Relaxed structures: P63/mmc Sm(0001) on C2/m TaSb2(10-1)

6 cells of Sm(0001) on 2 of TaSb2(10-1), with [11-20] along [010]; the film is strained by +1.1% and −0.7% in the plane and −0.1% along its normal. The learned potential PET-MAD placed the film on the substrate, for up to three pairs of terminations. DFT then relaxed up to 6 Å on each side of the interface, with the rest of the substrate held and the rest of the film rigid, and the same atoms of each slab alone.

The interface (24 Sb, 24 Sm and 12 Ta atoms), relaxed in r2SCAN+rVV10:
60
Lattice="3.6719 0 0 0 18.7397 0 0 0 34.56" pbc="T T F"
Sb 1.836 2.496 6.539
Sb 1.836 11.866 6.539
Sb 1.838 6.29 7.036
Sb 1.838 15.659 7.036
Ta 3.67 4.343 7.967
Ta 3.67 13.713 7.967
Ta 0 1.392 8.519
Ta 0 10.762 8.519
Sb 1.84 8.525 8.817
Sb 1.84 17.895 8.817
Sb 1.835 3.135 9.838
Sb 1.835 12.505 9.838
Sb 3.671 5.812 10.406
Sb 3.671 15.182 10.406
Sb 0.001 0.313 11.137
Sb 0.001 9.683 11.137
Ta 1.836 7.598 11.726
Ta 1.836 16.968 11.726
Ta 1.843 4.596 12.392
Ta 1.827 13.966 12.392
Sb 0.02 2.494 12.921
Sb 3.65 11.864 12.921
Sb 3.66 6.43 13.668
Sb 0.011 15.8 13.668
Sb 1.777 9.054 14.268
Sb 1.892 18.424 14.268
Sb 1.895 3.622 15.203
Sb 1.774 12.991 15.204
Ta 0.062 1.476 15.556
Ta 3.606 10.846 15.556
Ta 3.58 7.914 16.225
Ta 0.088 17.285 16.225
Sb 1.707 5.94 16.92
Sb 1.962 15.311 16.92
Sb 1.934 0.459 17.444
Sb 1.735 9.828 17.444
Sm 3.418 4.478 18.997
Sm 0.25 13.848 18.996
Sm 1.555 7.532 19.578
Sm 2.112 16.902 19.578
Sm 0.155 1.206 19.809
Sm 3.513 10.577 19.809
Sm 1.334 3.348 22.226
Sm 2.33 12.719 22.225
Sm 3.116 6.363 22.35
Sm 0.547 15.733 22.35
Sm 2.452 0.084 22.58
Sm 1.211 9.454 22.58
Sm 0.914 1.103 25.379
Sm 2.75 4.226 25.379
Sm 0.914 7.349 25.379
Sm 2.75 10.473 25.379
Sm 0.914 13.596 25.379
Sm 2.75 16.719 25.379
Sm 2.749 2.111 28.159
Sm 0.914 5.234 28.159
Sm 2.749 8.357 28.159
Sm 0.914 11.481 28.159
Sm 2.749 14.604 28.159
Sm 0.914 17.727 28.159

The slab of C2/m TaSb2(10-1) alone (24 Sb and 12 Ta atoms), relaxed in r2SCAN+rVV10:
36
Lattice="3.6719 0 0 0 18.7397 0 0 0 24" pbc="T T F"
Sb 1.836 2.496 6.502
Sb 1.836 11.866 6.502
Sb 1.838 6.29 6.999
Sb 1.838 15.659 6.999
Ta 3.67 4.343 7.929
Ta 3.67 13.713 7.929
Ta 0 1.392 8.481
Ta 0 10.762 8.481
Sb 1.84 8.525 8.779
Sb 1.84 17.895 8.779
Sb 1.835 3.135 9.8
Sb 1.835 12.505 9.8
Sb 3.671 5.812 10.368
Sb 3.671 15.182 10.368
Sb 0.001 0.313 11.099
Sb 0.001 9.683 11.099
Ta 1.836 7.598 11.689
Ta 1.836 16.968 11.689
Ta 1.835 4.587 12.356
Ta 1.835 13.957 12.356
Sb 3.671 2.485 12.901
Sb 3.671 11.855 12.901
Sb 0 6.43 13.625
Sb 0 15.8 13.625
Sb 1.835 9.079 14.231
Sb 1.835 18.449 14.231
Sb 1.835 3.705 15.215
Sb 1.835 13.075 15.215
Ta 3.671 1.499 15.571
Ta 3.671 10.869 15.571
Ta 3.671 7.889 16.122
Ta 3.671 17.259 16.122
Sb 1.835 5.956 16.997
Sb 1.835 15.325 16.997
Sb 1.835 0.352 17.467
Sb 1.835 9.722 17.467

The strained slab of P63/mmc Sm(0001) alone (24 Sm atoms), relaxed in r2SCAN+rVV10:
24
Lattice="3.6719 0 0 0 18.7397 0 0 0 21.6" pbc="T T F"
Sm 0.9 1.234 6.446
Sm 2.735 4.359 6.444
Sm 0.899 7.481 6.446
Sm 2.734 10.604 6.446
Sm 0.899 13.728 6.444
Sm 2.735 16.852 6.445
Sm 0.9 3.433 9.25
Sm 2.736 12.803 9.25
Sm 2.736 0.309 9.251
Sm 2.736 6.555 9.251
Sm 0.899 9.679 9.251
Sm 0.9 15.925 9.25
Sm 0.907 1.279 12.243
Sm 2.743 4.402 12.243
Sm 0.907 7.525 12.243
Sm 2.743 10.649 12.243
Sm 0.907 13.772 12.243
Sm 2.743 16.895 12.243
Sm 2.743 2.287 15.023
Sm 0.907 5.41 15.023
Sm 2.743 8.533 15.023
Sm 0.907 11.656 15.023
Sm 2.743 14.78 15.023
Sm 0.907 17.903 15.023
